Relaxed structures from a DFT study of these cases:
- an O vacancy with added 2 H near the interface of amorphous Al2O3 on amorphous In3GaZn2O8
- an O vacancy near the interface of amorphous Al2O3 on amorphous In3GaZn2O8

They can include metastable forms and reference structures, such as a clean host or a free molecule. Learned potentials proposed many of the starting structures, and made any amorphous part.

A periodic cell (Al52Ga10H2In30O157Zn20, charge +2), relaxed in r2SCAN:
271
Lattice="11 0 0 0 11 0 0 0 26.1985" pbc="T T T"
O 7.545 9.483 0.246
O 0.334 10.076 0.206
In 8.255 3.519 0.381
In 2.574 3.767 0.625
O 5.563 7.169 0.623
Zn 6.914 0.243 0.767
Zn 3.598 0.35 0.754
O 9.241 5.175 1.015
Ga 5.751 5.283 1.037
O 5.996 3.212 1.138
In 3.487 7.458 1.09
In 9.408 9.122 1.054
O 1.335 7.747 1.16
O 3.874 5.226 1.422
In 0.096 6.052 1.39
Zn 0.075 2.459 1.586
O 9.215 2.23 1.68
O 3.297 9.679 1.718
O 3.324 2.052 1.897
Zn 1.363 9.72 1.936
O 1.078 3.983 2.273
O 5.861 0.114 2.423
O 9.467 7.505 2.394
O 0.895 0.818 2.519
O 8.885 10.518 2.571
Zn 8.475 5.741 2.703
In 5.356 2.136 2.764
O 6.541 5.635 2.764
O 3.984 7.271 3.16
Ga 10.371 0.139 3.441
Ga 2.354 1.573 3.44
Zn 4.15 5.189 3.416
Zn 8.913 2.76 3.486
In 4.329 9.479 3.529
O 0.597 6.52 3.607
O 0.269 9.473 3.626
O 7.204 2.011 3.88
O 9.472 4.524 4.011
Ga 10.233 7.757 4.088
In 7.307 10.719 4.081
O 4.714 3.512 4.213
Zn 2.338 7.129 4.232
O 6.176 8.948 4.243
O 3.509 0.358 4.256
In 0.683 4.449 4.308
O 10.081 1.521 4.575
In 6.444 6.904 4.553
O 1.811 2.589 4.888
O 2.694 5.312 4.857
O 8.578 7.149 5
O 2.967 8.719 5.181
Zn 1.22 9.535 5.346
In 6.354 2.9 5.572
O 8.791 10.214 5.634
O 6.887 5 5.683
O 6.315 0.561 5.843
O 10.888 8.13 5.883
Zn 4.294 0.564 5.98
In 8.989 5.008 6.043
In 3.183 3.873 6.187
O 0.133 4.841 6.308
O 5.248 6.928 6.305
In 9.223 1.101 6.443
Zn 1.243 1.583 6.507
O 4.583 2.392 6.655
O 8.13 2.95 6.783
In 8.936 8.418 6.793
O 1.328 10.655 6.877
Zn 0.421 6.576 7.015
In 3.881 8.215 7.023
Zn 5.889 5.422 7.317
O 10.686 1.964 7.51
O 4.424 10.269 7.504
O 9.378 6.443 7.649
O 2.177 2.818 7.756
O 1.819 7.762 7.835
In 6.545 10.802 7.752
O 7.22 8.818 7.928
O 4.218 4.704 8.126
Ga 0.977 9.482 8.213
O 8.395 0.575 8.372
In 4.034 2.524 8.729
O 10.226 9.178 8.778
In 7.757 2.727 8.88
O 5.945 1.543 8.989
O 6.854 4.829 8.974
In 0.426 2.979 9.109
Zn 8.744 5.526 9.231
O 4.428 8.037 9.169
In 4.035 10.115 9.597
O 9.469 3.781 9.72
In 6.586 7.955 9.661
Zn 2.24 7.488 9.755
O 1.928 9.611 9.839
O 3.355 0.986 10.007
In 4.871 5.178 10.091
In 9.324 0.087 10.153
Ga 10.137 8.059 10.306
O 10.957 1.281 10.36
O 1.872 3.747 10.401
O 8.507 7.158 10.356
O 6.099 9.95 10.429
O 0.499 6.891 10.563
Zn 1.605 0.415 10.714
O 4.654 3.224 10.752
O 7.948 1.644 10.895
Zn 5.95 1.607 11.028
O 3.185 6.338 10.993
O 5.995 6.581 11.197
H 6.098 9.686 11.397
O 9.846 9.515 11.484
Ga 3.027 2.862 11.659
In 1.363 5.323 11.777
In 9.204 2.959 11.891
Zn 7.869 6.377 12.108
In 4.376 7.552 12.19
O 2.127 1.397 12.34
O 10.822 4.049 12.428
O 7.901 4.537 12.563
O 5.196 1.288 12.777
O 5.804 8.871 12.791
O 2.935 4.254 12.858
O 9.998 1.432 13.274
Ga 9.851 9.022 13.28
O 8.494 7.728 13.375
Zn 4.909 10.501 13.372
In 2.35 9.586 13.462
Ga 0.812 1.499 13.599
O 0.55 8.418 13.723
H 2.745 6.485 13.895
O 0.912 5.76 13.989
O 3.375 7.222 13.984
Al 10.962 4.296 14.157
Ga 5.904 2.074 14.279
O 5.664 3.914 14.26
Al 7.505 4.257 14.269
O 7.71 2.452 14.451
Zn 3.818 4.369 14.488
In 7.02 8.619 14.573
O 1.216 10.994 14.562
O 0.931 2.945 14.725
O 9.322 9.967 14.795
O 6.267 10.565 14.784
O 9.412 4.583 14.956
Al 0.645 7.162 14.975
In 9.136 1.111 15.215
O 7.229 5.738 15.338
O 2.97 9.322 15.567
O 10.092 7.311 15.82
Al 3.578 7.638 15.945
O 5.538 7.713 15.913
O 5.246 1.631 16
O 3.991 5.782 15.988
Al 8.905 5.992 15.951
O 1.851 6.902 16.205
Al 1.786 10.52 16.218
O 2.987 3.543 16.281
Al 9.674 9.025 16.305
Al 6.134 0.135 16.433
Al 5.728 5.878 16.397
Al 1.196 2.654 16.502
O 7.986 8.535 16.591
O 10.365 2.102 16.669
Al 2.307 5.21 16.719
O 7.848 0.42 16.823
O 2.033 1.145 16.844
O 0.233 9.732 16.902
Al 4.51 2.914 17.01
O 0.607 4.349 16.997
O 5.715 4.212 17.238
Al 9.765 3.61 17.414
O 5.425 9.858 17.412
O 8.857 5.182 17.512
Al 6.477 8.303 17.491
O 8.028 2.912 17.834
O 6.585 6.457 17.947
O 3.788 7.781 17.867
Al 7.243 4.476 18.119
O 2.549 10.255 18.15
Al 7.908 1.266 18.375
Al 4.039 9.424 18.394
O 4.151 2.067 18.478
O 2.497 5.327 18.462
Al 0.787 9.647 18.644
Al 2.494 1.14 18.698
O 1.394 2.607 18.762
Al 2.656 6.984 18.976
O 6.425 0.643 19.131
Al 1.073 4.399 19.126
O 10.183 3.531 19.194
O 1.285 8.037 19.157
O 6.785 8.589 19.241
O 10.108 9.134 19.257
O 9.313 0.924 19.386
O 0.003 5.793 19.448
O 0.781 0.241 19.529
Al 10.867 1.883 19.54
Al 7.176 6.859 19.69
O 7.474 4.789 19.863
Al 10.625 7.482 19.915
Al 5.031 1.583 19.976
Al 9.399 5.085 19.974
O 8.886 6.857 20.037
O 4.489 9.388 20.153
Al 6.342 10.029 20.299
Al 9.443 10.384 20.269
O 3.307 0.89 20.392
O 3.391 6.818 20.559
O 1.81 4.338 20.901
O 5.893 6.433 20.861
O 5.886 2.875 20.955
O 7.934 10.259 21.07
O 0.428 1.931 21.264
Al 6.101 4.678 21.316
Al 4.793 7.799 21.311
O 5.537 0.408 21.374
Al 0.935 0.216 21.454
O 2.043 9.841 21.539
Al 3.754 10.506 21.493
O 9.809 4.668 21.639
O 0.116 7.461 21.627
Al 2.911 5.528 21.653
O 10.389 10.434 21.73
O 6.138 8.827 21.964
Al 1.351 3.118 22.094
O 4.334 4.608 22.202
Al 6.482 1.716 22.291
Al 1.668 8.182 22.392
Al 0.082 5.785 22.533
O 3.593 8.308 22.589
O 8.145 2.307 22.677
Al 7.529 9.6 22.659
O 7.154 4.878 22.817
O 1.856 6.334 22.81
O 2.744 2.434 22.999
Al 8.784 4.1 22.97
O 0.621 4.076 23.329
O 3.953 10.936 23.293
O 0.99 0.444 23.424
Al 10.424 10.02 23.427
Al 4.119 3.426 23.506
O 8.952 8.919 23.471
O 7.004 0.106 23.565
O 5.563 2.412 23.677
O 9.801 5.899 23.788
Al 2.623 0.882 23.878
O 0.716 8.83 23.863
O 4.973 6.453 24.077
Al 8.51 1.503 24.247
Al 6.521 5.779 24.226
Al 4.108 7.921 24.212
Al 5.384 10.813 24.343
Al 9.218 7.395 24.418
O 9.806 0.332 24.569
O 9.317 3.367 24.591
O 7.522 7.129 24.839
O 5.35 9.111 24.821
Al 0.043 3.875 24.955
O 3.992 3.41 25.29
O 2.785 8.049 25.347
Al 0.504 0.621 25.356
O 2.322 0.624 25.553
O 7.435 1.794 25.644
Al 5.67 2.608 25.575
O 6.574 4.615 25.562
Al 0.996 8.418 25.618
O 5.166 0.78 25.824
O 0.449 2.353 25.837
O 10.244 7.766 25.804
Al 6.519 8.223 25.822
O 1.003 4.969 25.966

A periodic cell (Al52Ga10H2In30O157Zn20, charge +2), relaxed in r2SCAN:
271
Lattice="11 0 0 0 11 0 0 0 26.1985" pbc="T T T"
O 0.35 10.122 0.212
In 8.279 3.518 0.33
O 7.539 9.473 0.252
In 2.545 3.792 0.583
O 5.573 7.14 0.587
Zn 6.881 0.218 0.805
Zn 3.564 0.39 0.768
O 9.252 5.192 0.988
Ga 5.741 5.26 1.031
O 5.979 3.214 1.134
In 3.508 7.479 1.093
In 9.403 9.16 1.089
O 1.359 7.779 1.185
O 3.86 5.239 1.401
In 0.099 6.091 1.406
Zn 0.052 2.553 1.557
O 9.198 2.27 1.697
O 3.284 9.712 1.72
O 3.292 2.102 1.89
Zn 1.35 9.749 1.952
O 1.05 4.062 2.279
O 5.82 0.144 2.446
O 9.42 7.538 2.429
O 0.859 0.889 2.495
O 8.841 10.565 2.579
Zn 8.452 5.762 2.663
In 5.323 2.17 2.771
O 6.526 5.649 2.755
O 3.98 7.299 3.164
Ga 10.346 0.211 3.404
Ga 2.31 1.634 3.43
Zn 4.104 5.216 3.389
Zn 8.875 2.81 3.497
In 4.3 9.527 3.541
O 0.553 6.59 3.639
O 0.225 9.534 3.627
O 7.17 2.053 3.885
O 9.432 4.576 4.014
Ga 10.171 7.805 4.129
In 7.269 10.763 4.104
O 3.446 0.403 4.245
O 4.674 3.556 4.2
Zn 2.312 7.186 4.223
O 6.151 8.983 4.227
In 0.63 4.512 4.316
In 6.397 6.937 4.537
O 10.031 1.543 4.588
O 2.652 5.367 4.827
O 1.751 2.641 4.881
O 8.519 7.199 5.051
O 2.946 8.755 5.191
Zn 1.189 9.567 5.343
In 6.313 2.941 5.577
O 6.825 5.041 5.681
O 8.665 10.247 5.724
O 6.236 0.617 5.827
O 10.816 8.21 5.918
Zn 4.218 0.608 5.976
In 8.931 5.083 6.045
In 3.139 3.939 6.15
O 0.072 4.904 6.325
O 5.266 7.041 6.342
In 9.19 1.14 6.458
Zn 1.222 1.622 6.51
O 4.507 2.448 6.616
O 8.13 3.004 6.753
In 8.839 8.461 6.872
O 1.347 10.694 6.865
Zn 0.363 6.646 7.035
In 3.855 8.282 7.065
Zn 5.864 5.507 7.327
O 4.37 10.339 7.501
O 10.684 1.849 7.598
O 2.101 2.938 7.72
O 9.325 6.505 7.685
In 6.495 10.86 7.734
O 1.775 7.832 7.858
O 4.179 4.779 8.106
O 7.197 8.935 8.146
Ga 0.932 9.553 8.214
O 8.336 0.666 8.39
In 3.977 2.625 8.677
O 10.178 9.275 8.813
O 5.897 1.655 8.868
In 7.733 2.799 8.857
O 6.818 4.823 8.95
In 0.361 3.078 9.071
O 4.367 8.175 9.243
Zn 8.622 5.631 9.27
In 3.94 10.239 9.603
O 9.425 3.861 9.702
Zn 2.216 7.574 9.779
O 3.219 1.124 9.921
O 1.841 9.722 9.857
In 6.494 8.284 9.972
In 9.326 0.135 10.124
In 4.858 5.222 10.069
Ga 10.077 8.126 10.334
O 1.793 3.863 10.36
O 8.432 7.263 10.404
O 10.878 1.432 10.468
O 0.457 6.982 10.585
Zn 1.531 0.53 10.713
O 4.629 3.243 10.741
O 5.818 10.282 10.67
Zn 5.91 1.531 10.847
O 7.897 1.654 10.92
O 3.13 6.347 10.964
O 5.93 6.601 11.159
O 9.818 9.575 11.525
Ga 2.939 3.01 11.561
In 1.302 5.419 11.79
In 9.235 2.946 11.852
Zn 7.797 6.407 12.13
In 4.272 7.615 12.18
O 2.279 1.449 12.366
O 10.85 4.023 12.418
O 7.909 4.54 12.542
Zn 5.711 10.33 12.74
H 4.09 1.228 12.791
O 5.083 1.226 12.795
O 2.902 4.309 12.852
O 6.003 8.482 12.867
O 10.07 1.431 13.3
Ga 9.906 8.993 13.301
O 8.623 7.639 13.437
In 2.451 9.491 13.455
Ga 0.892 1.476 13.607
O 0.596 8.391 13.773
H 2.732 6.419 13.919
O 0.88 5.738 14.003
O 3.43 7.088 14.029
Al 10.977 4.244 14.147
O 5.663 3.844 14.245
Al 7.524 4.213 14.233
Ga 5.911 2.025 14.338
O 7.71 2.384 14.385
Zn 3.836 4.397 14.46
O 1.363 10.96 14.513
In 7.093 8.474 14.633
O 6.424 10.55 14.615
O 0.969 2.918 14.742
O 9.4 9.933 14.831
O 9.418 4.501 14.94
Al 0.66 7.125 15.014
In 9.161 1.065 15.201
O 7.25 5.677 15.337
O 3.009 9.243 15.562
Al 8.941 5.905 15.945
O 10.114 7.246 15.878
O 5.233 1.526 15.991
O 4.026 5.706 16.035
Al 3.611 7.562 15.95
O 5.574 7.636 15.953
O 1.881 6.829 16.224
Al 1.839 10.458 16.202
Al 6.17 0.023 16.302
O 3.005 3.48 16.297
Al 9.716 8.972 16.329
Al 5.761 5.806 16.422
Al 1.216 2.603 16.52
O 8.014 8.512 16.621
O 10.383 2.05 16.675
Al 2.337 5.144 16.744
O 7.838 0.382 16.794
O 2.04 1.082 16.848
O 0.287 9.674 16.899
Al 4.522 2.839 17.013
O 0.627 4.293 17.04
O 5.75 4.124 17.238
Al 9.779 3.537 17.449
O 5.464 9.808 17.361
O 8.872 5.102 17.507
Al 6.499 8.241 17.506
O 8.047 2.834 17.863
O 3.825 7.736 17.877
O 6.619 6.383 17.966
Al 7.27 4.401 18.138
O 2.588 10.2 18.153
Al 7.901 1.181 18.372
Al 4.089 9.384 18.383
O 4.166 1.988 18.478
O 2.523 5.278 18.484
Al 0.823 9.59 18.644
Al 2.504 1.072 18.705
O 1.408 2.547 18.767
Al 2.692 6.94 18.981
Al 1.092 4.346 19.129
O 6.442 0.561 19.175
O 10.19 3.473 19.233
O 1.308 7.977 19.164
O 6.8 8.532 19.248
O 10.135 9.078 19.256
O 9.326 0.849 19.372
O 0.806 0.187 19.528
Al 10.878 1.82 19.541
O 0.016 5.73 19.484
Al 7.199 6.803 19.698
O 7.498 4.721 19.883
Al 10.65 7.427 19.926
Al 5.032 1.502 19.978
Al 9.416 5.034 20.02
O 8.905 6.806 20.048
O 4.519 9.34 20.154
Al 6.363 9.968 20.325
Al 9.459 10.321 20.276
O 3.322 0.818 20.405
O 3.427 6.774 20.564
O 5.879 2.816 20.942
O 1.833 4.288 20.897
O 5.916 6.378 20.862
O 7.957 10.199 21.094
O 0.435 1.886 21.265
Al 6.095 4.625 21.308
Al 4.822 7.745 21.323
O 5.54 0.34 21.411
Al 0.949 0.174 21.453
O 2.039 9.793 21.545
Al 3.759 10.423 21.522
Al 2.933 5.48 21.643
O 0.134 7.414 21.641
O 9.775 4.663 21.717
O 10.406 10.39 21.735
O 6.173 8.764 21.97
Al 1.369 3.073 22.093
O 4.351 4.556 22.192
Al 6.445 1.669 22.271
Al 1.681 8.147 22.405
Al 0.133 5.755 22.569
O 3.625 8.319 22.579
O 8.129 2.175 22.66
Al 7.562 9.526 22.68
O 7.154 4.795 22.807
O 1.914 6.316 22.804
Al 8.714 3.903 22.907
O 2.765 2.381 22.976
O 0.678 4.058 23.315
O 3.945 10.895 23.328
O 0.985 0.408 23.433
Al 10.466 10.006 23.445
Al 4.125 3.38 23.499
O 8.997 8.882 23.494
O 7.03 0.032 23.616
O 5.568 2.357 23.677
Al 2.615 0.857 23.888
O 0.738 8.797 23.88
O 10.066 5.923 23.974
O 5.021 6.452 24.009
Al 8.401 1.323 24.239
Al 6.552 5.745 24.207
Al 4.13 7.899 24.205
Al 5.379 10.781 24.371
O 9.275 3.422 24.549
Al 9.295 7.379 24.474
O 9.8 0.308 24.578
O 7.576 7.085 24.826
O 5.378 9.077 24.817
Al 10.969 4.055 24.91
O 3.998 3.404 25.274
O 2.811 8.051 25.349
Al 0.474 0.699 25.373
O 6.569 4.588 25.547
O 2.294 0.721 25.571
Al 5.665 2.596 25.586
Al 1.018 8.443 25.645
O 7.425 1.766 25.657
O 5.153 0.763 25.838
O 0.383 2.453 25.806
Al 6.556 8.187 25.806
O 10.257 7.817 25.88
O 1.022 5.037 25.966

A periodic cell (Al52Ga10H2In30O157Zn20, charge +2), relaxed in r2SCAN:
271
Lattice="11 0 0 0 11 0 0 0 26.1985" pbc="T T T"
O 0.35 10.122 0.22
In 8.292 3.488 0.313
O 7.524 9.448 0.265
In 2.542 3.755 0.588
O 5.565 7.118 0.596
Zn 6.843 0.192 0.788
Zn 3.556 0.37 0.77
O 9.292 5.146 0.984
Ga 5.742 5.234 1.023
O 5.978 3.188 1.127
In 3.5 7.445 1.094
In 9.388 9.13 1.106
O 1.351 7.767 1.195
O 3.864 5.197 1.418
In 0.121 6.067 1.43
Zn 0.048 2.541 1.557
O 9.195 2.24 1.701
O 3.286 9.686 1.721
O 3.296 2.067 1.922
Zn 1.353 9.733 1.948
O 1.066 4.029 2.3
O 5.803 0.131 2.441
O 9.439 7.498 2.442
O 0.864 0.878 2.509
O 8.852 10.523 2.608
O 6.564 5.602 2.723
Zn 8.491 5.702 2.655
In 5.337 2.155 2.767
O 3.983 7.252 3.163
Ga 10.363 0.184 3.399
Zn 4.084 5.149 3.402
Ga 2.318 1.597 3.465
Zn 8.877 2.772 3.502
In 4.303 9.486 3.539
O 0.236 9.505 3.639
O 0.562 6.551 3.671
O 7.179 2.011 3.894
O 9.464 4.528 4.023
Ga 10.186 7.775 4.15
O 6.184 8.943 4.132
In 7.266 10.737 4.096
O 4.663 3.49 4.234
Zn 2.329 7.125 4.232
O 3.381 0.314 4.294
In 0.651 4.464 4.341
In 6.445 6.907 4.463
O 10.023 1.489 4.604
O 1.759 2.588 4.94
O 2.661 5.305 4.852
O 8.547 7.166 5.061
O 2.971 8.681 5.209
Zn 1.236 9.54 5.321
In 6.309 2.875 5.591
O 6.857 4.97 5.59
O 6.178 0.555 5.796
O 8.554 10.213 5.829
Zn 4.187 0.53 6.015
In 8.937 5.024 6.048
O 10.828 8.2 5.951
In 3.147 3.877 6.205
O 5.421 7.082 6.3
O 0.084 4.832 6.363
In 9.224 1.111 6.478
Zn 1.263 1.577 6.59
O 4.524 2.368 6.683
O 8.125 2.95 6.77
In 8.821 8.397 6.909
O 1.38 10.646 6.864
Zn 0.364 6.595 7.032
In 3.894 8.161 7.05
Zn 5.934 5.488 7.225
O 4.41 10.225 7.519
O 10.709 1.801 7.661
O 9.329 6.448 7.69
In 6.564 10.728 7.651
O 2.154 2.859 7.845
O 4.16 4.829 7.897
O 1.796 7.741 7.864
Ga 0.947 9.446 8.152
O 7.246 8.873 8.302
O 8.349 0.625 8.368
In 4.069 2.49 8.746
O 6.795 4.766 8.846
O 10.197 9.246 8.791
In 7.694 2.742 8.88
O 5.941 1.473 8.983
In 0.353 3.13 9.082
O 4.44 7.964 9.172
Zn 8.563 5.583 9.255
In 3.979 10.068 9.601
O 9.394 3.832 9.723
In 4.672 5.418 9.803
Zn 2.159 7.587 9.833
O 1.868 9.656 9.804
In 9.467 0.126 10.028
O 3.342 0.979 10.011
In 6.452 8.142 10.117
Ga 10.006 8.124 10.329
O 1.674 4.04 10.415
O 8.407 7.188 10.43
Zn 1.589 0.527 10.519
O 10.984 1.441 10.485
O 4.504 3.458 10.608
O 0.386 6.998 10.585
O 5.722 10.037 10.844
Zn 6.244 0.92 10.87
O 8.063 1.567 10.877
O 3.076 6.425 11.008
O 5.941 6.318 11.162
Ga 2.928 3.316 11.534
O 9.804 9.589 11.488
In 9.243 2.95 11.868
In 1.206 5.574 11.898
H 5.181 2.512 12.09
Zn 7.847 6.361 12.178
O 2.255 1.714 12.38
O 5.316 1.637 12.524
O 10.888 3.97 12.466
H 3.014 1.153 12.63
O 7.964 4.515 12.614
In 4.414 6.642 12.645
O 3.118 4.587 12.861
O 5.863 8.16 12.915
Zn 5.054 9.929 12.856
O 10.035 1.446 13.322
Ga 9.926 9.039 13.277
O 8.629 7.696 13.394
In 2.586 9.454 13.547
Ga 0.816 1.502 13.674
O 0.627 8.461 13.719
O 0.767 5.75 13.996
O 3.212 7.407 14.069
Al 10.927 4.247 14.195
Ga 5.925 2.053 14.251
O 5.659 3.908 14.25
Al 7.536 4.228 14.306
O 1.376 0.01 14.505
O 7.709 2.414 14.451
O 6.207 10.515 14.493
Zn 3.779 4.322 14.599
In 7.065 8.494 14.574
O 0.994 2.961 14.766
O 9.381 9.967 14.808
O 9.398 4.494 15.031
Al 0.76 7.178 14.95
In 9.13 1.078 15.232
O 7.258 5.728 15.35
O 2.993 9.341 15.703
O 10.158 7.285 15.816
O 5.18 1.568 15.899
Al 3.567 7.617 15.907
O 4.006 5.767 15.99
Al 8.954 5.975 15.971
O 5.566 7.678 15.956
Al 6.061 0.028 16.2
Al 1.79 10.522 16.212
O 3.004 3.526 16.317
O 1.844 6.87 16.28
Al 9.721 8.98 16.288
Al 5.742 5.862 16.419
Al 1.198 2.638 16.565
O 8.018 8.51 16.581
O 7.728 0.404 16.729
O 10.369 2.078 16.674
Al 2.312 5.204 16.758
O 2.035 1.127 16.863
O 0.249 9.736 16.907
Al 4.532 2.854 17.001
O 0.613 4.326 17.047
O 5.73 4.164 17.223
O 5.443 9.851 17.35
Al 9.751 3.58 17.431
O 8.864 5.157 17.532
Al 6.494 8.286 17.483
O 8.02 2.865 17.824
O 3.816 7.757 17.88
O 6.605 6.413 17.967
Al 7.252 4.444 18.128
O 2.557 10.249 18.217
Al 7.853 1.199 18.321
Al 4.057 9.412 18.356
O 4.165 2.002 18.46
O 2.51 5.301 18.496
Al 2.491 1.1 18.718
Al 0.799 9.618 18.655
O 1.383 2.572 18.762
Al 2.673 6.973 18.973
Al 1.074 4.373 19.138
O 6.426 0.589 19.179
O 10.159 3.496 19.223
O 1.284 8.002 19.166
O 6.793 8.571 19.229
O 9.285 0.868 19.329
O 10.115 9.098 19.267
O 0.757 0.215 19.547
Al 10.84 1.845 19.537
O 10.997 5.75 19.502
Al 7.181 6.843 19.689
O 7.478 4.737 19.879
Al 10.631 7.451 19.935
Al 5.021 1.529 19.97
Al 9.392 5.055 20.025
O 8.883 6.829 20.062
O 4.503 9.374 20.143
Al 6.346 9.998 20.311
Al 9.44 10.355 20.266
O 3.307 0.871 20.412
O 3.406 6.798 20.558
O 5.866 2.843 20.932
O 1.822 4.3 20.896
O 5.899 6.405 20.854
O 7.939 10.219 21.089
O 0.404 1.915 21.267
Al 6.086 4.653 21.297
Al 4.796 7.774 21.303
O 5.524 0.367 21.412
Al 0.919 0.199 21.461
O 2.026 9.823 21.549
Al 3.741 10.463 21.507
Al 2.923 5.497 21.633
O 0.122 7.435 21.648
O 9.754 4.676 21.726
O 10.376 10.415 21.741
O 6.152 8.778 21.958
Al 1.357 3.087 22.095
O 4.34 4.572 22.187
Al 6.422 1.704 22.253
Al 1.675 8.162 22.404
Al 0.129 5.768 22.567
O 3.61 8.315 22.584
O 8.112 2.16 22.674
Al 7.553 9.514 22.661
O 7.141 4.793 22.801
O 1.907 6.329 22.798
Al 8.7 3.889 22.908
O 2.755 2.393 22.977
O 0.676 4.074 23.318
O 3.928 10.9 23.323
O 0.97 0.428 23.44
Al 10.451 9.999 23.443
Al 4.114 3.397 23.497
O 8.985 8.87 23.482
O 7.017 10.995 23.629
O 5.558 2.368 23.67
Al 2.604 0.871 23.891
O 0.735 8.81 23.884
O 10.102 5.945 23.995
O 5.008 6.43 24.038
Al 8.351 1.245 24.226
Al 6.546 5.73 24.21
Al 4.11 7.876 24.205
Al 5.357 10.755 24.361
Al 9.288 7.38 24.477
O 9.784 0.29 24.582
O 9.27 3.475 24.553
O 7.569 7.072 24.828
O 5.356 9.057 24.822
Al 10.96 4.096 24.911
O 3.993 3.396 25.276
Al 0.46 0.704 25.371
O 2.795 8.03 25.356
O 6.571 4.569 25.547
O 2.287 0.735 25.578
O 7.418 1.746 25.647
Al 5.661 2.585 25.577
Al 1.006 8.441 25.649
O 5.141 0.747 25.825
O 0.365 2.461 25.806
Al 6.538 8.167 25.807
O 10.243 7.827 25.884
O 1.043 5.033 25.984
